Relaxed surfaces of Nb5Pd2 (Fmmm)

Miller indices refer to the conventional cell with roughly a = 3.2 Å, b = 4.6 Å, c = 32.1 Å. A slab's termination, or an adsorbate's site, needn't be the most stable one. Unless it was free, the lattice is the bulk crystal's, which may come from another functional.

A (1 1 15) slab (35 Nb and 14 Pd atoms), relaxed in r2SCAN+rVV10:
49
Lattice="2.7853 0 0 0.4111 25.6312 0 0 0 26.755" pbc="T T F"
Nb 0.291 8.003 7.714
Nb 2.427 22.129 8.02
Pd 0.539 3.493 8.333
Nb 2.029 10.462 8.606
Pd 2.81 17.609 8.797
Nb 1.217 24.498 8.956
Nb 2.229 5.889 9.071
Nb 1.645 19.935 9.503
Pd 2.191 1.258 9.568
Nb 0.925 12.911 9.617
Nb 1.233 8.349 10.263
Pd 2.24 15.309 10.314
Nb 0.565 22.39 10.546
Nb 1.635 3.73 10.692
Nb 2.953 10.855 11.232
Nb 1.168 17.738 11.19
Pd 2.321 24.797 11.391
Nb 0.547 6.172 11.834
Pd 1.833 13.227 12.116
Nb 2.787 20.19 12.133
Nb 0.815 1.554 12.157
Nb 2.274 8.662 12.881
Nb 0.627 15.616 12.85
Pd 1.712 22.611 13.019
Nb 2.648 4.026 13.378
Pd 1.21 11.072 13.736
Nb 2.296 18.066 13.905
Nb 0.648 25.02 13.874
Nb 1.697 6.497 14.598
Nb 2.92 13.493 14.623
Pd 1.09 20.455 14.639
Nb 1.964 1.879 14.921
Pd 0.601 8.886 15.364
Nb 2.755 22.827 15.523
Nb 1.754 15.945 15.565
Nb 0.877 4.321 16.063
Nb 2.358 11.293 16.209
Pd 0.682 18.373 16.441
Nb 1.69 25.334 16.492
Nb 1.997 20.772 17.138
Pd 0.32 6.793 17.187
Nb 1.277 13.747 17.252
Nb 0.282 2.162 17.684
Nb 1.705 9.184 17.799
Pd 2.898 16.073 17.958
Nb 0.893 23.22 18.149
Pd 1.973 4.559 18.422
Nb 0.495 11.554 18.735
Nb 2.221 0.048 19.041

A (1 1 17) slab (35 Nb and 14 Pd atoms), relaxed in r2SCAN+rVV10 with the first 20 atoms held:
49
Lattice="2.7853 0 0 -1.7623 27.8406 0 0 0 26.3972" pbc="T T F"
Pd 0 14.852 11.059
Nb 0.749 26.559 11.421
Nb 0.475 10.273 11.555
Nb 1.224 21.866 11.748
Nb 0.95 5.62 11.941
Nb -1.087 17.173 12.075
Pd 1.425 1.04 12.437
Pd -0.612 12.598 12.576
Nb 0.137 24.305 12.939
Nb -0.137 8.018 13.072
Nb 0.612 19.612 13.266
Nb 0.338 3.365 13.459
Nb 1.087 14.919 13.593
Pd -0.95 26.627 13.955
Pd 1.562 10.343 14.094
Nb -0.475 22.051 14.456
Nb 2.036 5.764 14.59
Nb 0 17.358 14.783
Nb 2.511 1.111 14.976
Nb 0.475 12.665 15.11
Nb 0.085 12.395 7.566
Nb 0.936 23.888 7.748
Pd 1.265 19.393 8.173
Nb 1.768 14.705 8.589
Nb -0.135 26.316 8.789
Nb -0.598 10.141 8.95
Nb 0.11 21.693 9.027
Pd -0.13 5.6 9.54
Pd 0.439 17.054 9.465
Nb 0.55 0.88 9.931
Nb 1.074 12.53 10.094
Nb -0.92 24.116 10.296
Nb 1.514 7.893 10.378
Nb -0.43 19.415 10.572
Pd 1.929 3.235 10.872
Pd -1.413 24.413 15.523
Pd 1.074 8.147 15.662
Nb -1.143 19.807 15.98
Nb 1.473 3.502 16.141
Nb -0.638 15.099 16.227
Nb 0.035 26.746 16.439
Nb -0.323 10.507 16.591
Pd 0.595 22.127 16.883
Pd 0.333 5.788 16.993
Nb 0.66 1.226 17.498
Nb 1.13 17.499 17.509
Nb 1.375 12.897 17.753
Pd -0.018 19.756 18.379
Nb 0.305 15.308 18.789

A (317) slab (50 Nb and 20 Pd atoms), relaxed in r2SCAN+rVV10:
70
Lattice="6.7533 0 0 1.2053 16.0316 0 0 0 24.6227" pbc="T T F"
Pd 3.386 5.352 7.405
Pd 2.938 12.16 7.426
Nb 5.519 7.695 7.595
Nb 0.776 9.977 7.605
Nb 5.895 0.755 7.725
Nb 1.156 3.196 7.705
Nb 4.929 14.519 7.727
Pd 0.794 5.777 8.305
Nb 2.937 7.871 8.444
Nb 4.981 10.27 8.433
Pd 7.084 12.528 8.376
Nb 5.434 3.463 8.468
Nb 3.277 1.057 8.562
Nb 2.438 14.615 8.556
Nb 2.89 3.798 9.544
Pd 5.029 5.962 9.521
Nb 7.123 8.195 9.605
Nb 2.462 10.579 9.555
Pd 4.567 12.71 9.595
Nb 0.75 1.343 9.703
Nb 6.617 14.959 9.701
Nb 7.06 4.102 10.557
Pd 2.432 6.317 10.623
Nb 4.524 8.484 10.619
Nb 6.637 10.853 10.576
Nb 4.957 1.635 10.696
Pd 1.959 13.058 10.718
Nb 4.046 15.207 10.738
Nb 4.51 4.37 11.721
Pd 6.623 6.564 11.732
Nb 2.43 1.903 11.788
Nb 1.996 8.784 11.782
Nb 4.083 11.102 11.795
Pd 6.151 13.287 11.82
Nb 1.532 15.533 11.883
Nb 1.945 4.612 12.739
Nb 6.594 2.21 12.834
Pd 4.079 6.857 12.803
Nb 6.147 9.043 12.828
Nb 1.481 11.361 12.841
Pd 3.607 13.581 12.89
Nb 5.72 15.774 12.901
Nb 4.068 2.478 13.927
Nb 6.184 4.938 13.885
Pd 1.518 7.087 13.904
Nb 3.593 9.292 14.047
Nb 5.706 11.661 14.003
Pd 1.045 13.828 14
Nb 1.965 0.011 14.065
Nb 1.521 2.77 14.919
Nb 3.613 5.186 14.921
Pd 5.663 7.435 15.028
Nb 3.107 11.95 15.018
Nb 6.135 0.315 15.078
Nb 1.015 9.566 15.068
Pd 5.201 14.183 15.102
Nb 5.748 3.056 16.061
Nb 1.039 5.53 16.067
Nb 3.59 0.65 16.154
Pd 3.146 7.617 16.247
Nb 5.249 9.875 16.189
Nb 7.293 12.274 16.179
Pd 2.682 14.368 16.318
Nb 1.116 0.918 16.918
Nb 3.13 3.358 16.898
Nb 5.301 5.626 16.895
Nb 2.7 10.168 17.017
Nb 4.711 12.45 17.028
Pd 7.292 7.984 17.196
Pd 6.844 14.793 17.218
